Crystal record: TaNbPt (Fmmm)

TaNbPt was derived from TaNbCo (Fmmm; itself a constructed crystal) by replacing Co by Pt.

How was it computed?
We optimised the atoms and lattice with plane-wave r2SCAN in our DFT code, keeping the symmetry. For comparison we relaxed it with PBEsol (our DFT code).

Computing times, on virtual CPUs of a shared Intel Xeon server
Method | k-points | One run
r2SCAN (our DFT code) | 9×9×9 | 86 s on 1 CPU
PBEsol (our DFT code) | 9×9×9 | 87 s on 1 CPU
TM (VASP) | 9×9×9 | not given
r2SCAN+rVV10 (our DFT code) | 9×9×9 | 66 s on 1 CPU
HSE06 (our DFT code) | 7×7×7 | 2.5 min on 4 CPUs
HSE12s+SOC (our DFT code) | 7×7×7 | 4.7 min on 16 CPUs
One run is the wall time to compute the 6-atom cell from scratch, at fixed geometry with those k-points, plus any analysis of its bands, orbitals and charges, which differs between methods.

The plasma energy is the unscreened one, from the bands' slopes on the Fermi surface, which was sampled on a fine grid of its own, and not on the k-mesh. It is not the plasmon's energy, which is shifted by transitions between bands. Among metals that have been measured, Drude fits to optical data mostly come within 10% of such values for simple and noble metals. They are up to about 40% lower for transition metals and their compounds, and lower still for strongly correlated ones. The mean over directions is a root mean square. Spin-orbit coupling can matter with Pt and Ta: in tests on metals with 5d elements, it lowered the plasma energy by 5% typically and 17% at most. The resistivity is only the part that phonons cause in a perfect, ordered crystal, by the Boltzmann equation with harmonic phonons and no thermal expansion. In tests, half of 74 compounds measured 1.1 to 2 times r2SCAN's value, or 1.2 to 2.1 times PBEsol's, in part from their defects. A quarter measured more, carbides often several times as much, and a few about a third less than was computed. Spin-orbit coupling is left out, and can matter with Pt or Ta: in tests with Ta, W, Re, Ir and Pt, leaving it out put the resistivity 4 to 36% low. The mean over directions is the inverse of the mean conductivity, and is near a polycrystal's value.

What does the calculation predict?
Property | r2SCAN | PBEsol
Formation energy (eV/atom) | −0.463 | −0.417
Volume per atom (Å³) | 17.64 | 17.32
Resistivity from phonons at 300 K (mean over directions), in μΩ cm | 44.4 | 45.9
Drude plasma energy (mean over directions), in eV | 3.58 | 3.57

It has no band gap in r2SCAN, and the states at the Fermi level are mainly Nb d and Ta d. It has none in HSE06 or HSE12s+SOC either.

What is known of its stability?
At 0 K, r2SCAN finds no imaginary vibration in a supercell of 384 atoms, though the machine-learned potential SevenNet-l3i5 finds almost no stiffness against one strain.

Where are the atoms?
The crystal is orthorhombic (Fmmm). Its primitive cell in POSCAR format:
TaNbPt
1.0
0 4.4839 4.555
2.5917 0 4.555
2.5917 4.4839 0
Pt Nb Ta
2 2 2
Direct
0.25 0.25 0.25
0.75 0.75 0.75
0.3477 0.6523 0.3477
0.6523 0.3477 0.6523
0.1548 0.1548 0.8452
0.8452 0.8452 0.1548